Relaxed crystal structures

CuFeO2 (R-3m), relaxed in PBE:
{"group": "R-3m", "cell": {"a": 3.059, "c": 17.177}, "sites": [["Cu", "3a", 0, 0, 0], ["Fe", "3b", 0, 0, 0.5], ["O", "6c", 0, 0, 0.1068]]}

ScCrN2 (R-3m), relaxed in PBE:
{"group": "R-3m", "cell": {"a": 3.063, "c": 14.695}, "sites": [["Sc", "3a", 0, 0, 0], ["Cr", "3b", 0, 0, 0.5], ["N", "6c", 0, 0, 0.2442]]}
